Relaxed structures: P2/c InTaO4(010) on Pmc21 AlGaN2(010) [wurtzite (10-10)]

2 cells of InTaO4(010) on 3 of AlGaN2(010), with [001] along [001]; the film is strained by −0.7% and −3.3% in the plane and +2.4% along its normal. The learned potential PET-MAD placed the film on the substrate, for up to three pairs of terminations. DFT then relaxed up to 6 Å on each side of the interface, with the rest of the substrate held and the rest of the film rigid, and the same atoms of each slab alone.

The strained slab of P2/c InTaO4(010) alone (16 In, 64 O and 16 Ta atoms), relaxed in r2SCAN+rVV10:
96
Lattice="0 5.0877 0 -9.4244 0 0 0 0 35.84" pbc="T T F"
O -8.373 1.237 6.799
O -3.66 1.237 6.799
O -6.127 3.156 6.799
O -1.415 3.156 6.799
In -4.894 4.74 7.274
In -0.181 4.74 7.274
Ta -7.25 2.196 7.962
Ta -2.537 2.196 7.962
O -6.189 0.636 8.505
O -1.477 0.636 8.505
O -8.309 3.757 8.505
O -3.597 3.757 8.505
O -8.286 1.25 9.627
O -3.574 1.25 9.627
O -6.212 3.142 9.627
O -1.499 3.142 9.627
Ta -7.249 4.74 10.097
Ta -2.537 4.74 10.097
In -4.893 2.196 10.965
In -0.181 2.196 10.965
O -6.039 0.425 11.311
O -1.327 0.425 11.311
O -8.459 3.967 11.312
O -3.746 3.967 11.312
O -8.463 1.429 12.712
O -3.75 1.429 12.712
O -6.036 2.964 12.712
O -1.324 2.964 12.712
In -4.893 4.74 13.03
In -0.18 4.74 13.03
Ta -7.25 2.197 13.941
Ta -2.537 2.197 13.941
O -6.211 0.584 14.377
O -1.498 0.584 14.377
O -8.29 3.81 14.381
O -3.578 3.81 14.381
O -8.289 1.266 15.543
O -3.576 1.266 15.543
O -6.212 3.127 15.543
O -1.5 3.127 15.543
Ta -7.25 4.742 15.98
Ta -2.538 4.742 15.98
In -4.893 2.197 16.892
In -0.181 2.197 16.892
O -6.033 0.418 17.207
O -1.321 0.418 17.207
O -8.463 3.974 17.21
O -3.751 3.974 17.21
O -8.463 1.429 18.63
O -3.75 1.429 18.63
O -6.036 2.964 18.63
O -1.324 2.964 18.63
In -4.893 4.74 18.948
In -0.18 4.74 18.948
Ta -7.25 2.197 19.859
Ta -2.537 2.197 19.859
O -6.211 0.584 20.295
O -1.498 0.584 20.295
O -8.29 3.81 20.298
O -3.578 3.81 20.298
O -8.289 1.266 21.46
O -3.576 1.266 21.46
O -6.212 3.127 21.461
O -1.5 3.127 21.461
Ta -7.25 4.742 21.897
Ta -2.538 4.742 21.897
In -4.893 2.197 22.809
In -0.181 2.197 22.809
O -6.033 0.418 23.125
O -1.321 0.418 23.125
O -8.463 3.974 23.127
O -3.751 3.974 23.127
O -8.459 1.423 24.522
O -3.747 1.423 24.522
O -6.036 2.968 24.525
O -1.324 2.968 24.525
In -4.893 4.74 24.875
In -0.18 4.74 24.875
Ta -7.25 2.196 25.733
Ta -2.537 2.196 25.733
O -6.211 0.602 26.204
O -1.499 0.602 26.204
O -8.285 3.795 26.206
O -3.573 3.795 26.206
O -8.303 1.213 27.329
O -3.591 1.213 27.329
O -6.196 3.181 27.331
O -1.483 3.181 27.331
Ta -7.253 4.739 27.87
Ta -2.541 4.739 27.87
In -4.895 2.193 28.545
In -0.183 2.193 28.545
O -6.129 0.616 29.03
O -1.417 0.616 29.03
O -8.377 3.774 29.031
O -3.665 3.774 29.031
